Relaxed surfaces of ZrSe2O6 (Pa-3)

Miller indices refer to the conventional cell with roughly a = 8.4 Å. A slab's termination, or an adsorbate's site, needn't be the most stable one. Unless it was free, the lattice is the bulk crystal's, which may come from another functional.

A (100) slab (48 O, 16 Se and 8 Zr atoms), relaxed in r2SCAN+rVV10:
72
Lattice="8.5683 0 0 0 8.5683 0 0 0 31.762" pbc="T T F"
O 1.337 1.029 8.155
O 2.947 5.313 8.155
Se 2.934 0.923 8.788
Se 1.35 5.207 8.788
O 3.412 2.54 9.014
O 0.872 6.824 9.014
Zr 0.261 0.111 9.76
O 6.039 3.69 9.846
Zr 4.023 4.395 9.76
O 6.813 7.974 9.846
O 8.026 1.986 10.112
O 4.827 6.27 10.112
O 2.354 0.479 10.332
O 1.93 4.763 10.332
Se 6.821 2.76 11.042
Se 6.031 7.044 11.042
O 3.93 3.778 11.693
O 0.354 8.062 11.693
O 7.804 3.93 11.798
O 5.048 8.214 11.798
Se 2.736 2.747 12.377
Se 1.548 7.031 12.377
O 3.789 1.951 13.443
O 1.941 3.814 13.416
O 0.495 6.235 13.443
O 2.343 8.098 13.416
Zr 8.483 4.262 13.759
Zr 4.369 8.547 13.759
O 6.328 0.461 14.215
O 8.161 2.273 14.231
O 6.525 4.745 14.215
O 4.692 6.557 14.231
Se 7.131 1.466 15.319
Se 5.722 5.75 15.319
O 3.934 0.351 15.777
O 0.351 4.635 15.777
O 8.218 0.351 15.985
O 4.635 4.635 15.985
Se 2.847 1.466 16.443
Se 1.438 5.75 16.443
O 2.044 0.461 17.547
O 3.877 2.273 17.531
O 2.24 4.745 17.547
O 0.407 6.557 17.531
Zr 4.199 4.262 18.003
Zr 0.085 8.547 18.003
O 8.073 1.951 18.319
O 6.226 3.814 18.346
O 4.779 6.235 18.319
O 6.627 8.098 18.346
Se 7.02 2.747 19.385
Se 5.832 7.031 19.385
O 3.52 3.93 19.964
O 0.764 8.214 19.964
O 8.214 3.778 20.069
O 4.638 8.062 20.069
Se 2.537 2.76 20.72
Se 1.747 7.044 20.72
O 6.638 0.479 21.43
O 6.214 4.763 21.43
O 3.741 1.986 21.65
O 0.543 6.27 21.65
O 1.755 3.69 21.916
O 2.529 7.974 21.916
Zr 4.545 0.111 22.002
Zr 8.307 4.395 22.002
O 7.696 2.54 22.748
O 5.156 6.824 22.748
Se 7.218 0.923 22.974
Se 5.634 5.207 22.974
O 5.621 1.029 23.607
O 7.231 5.313 23.607
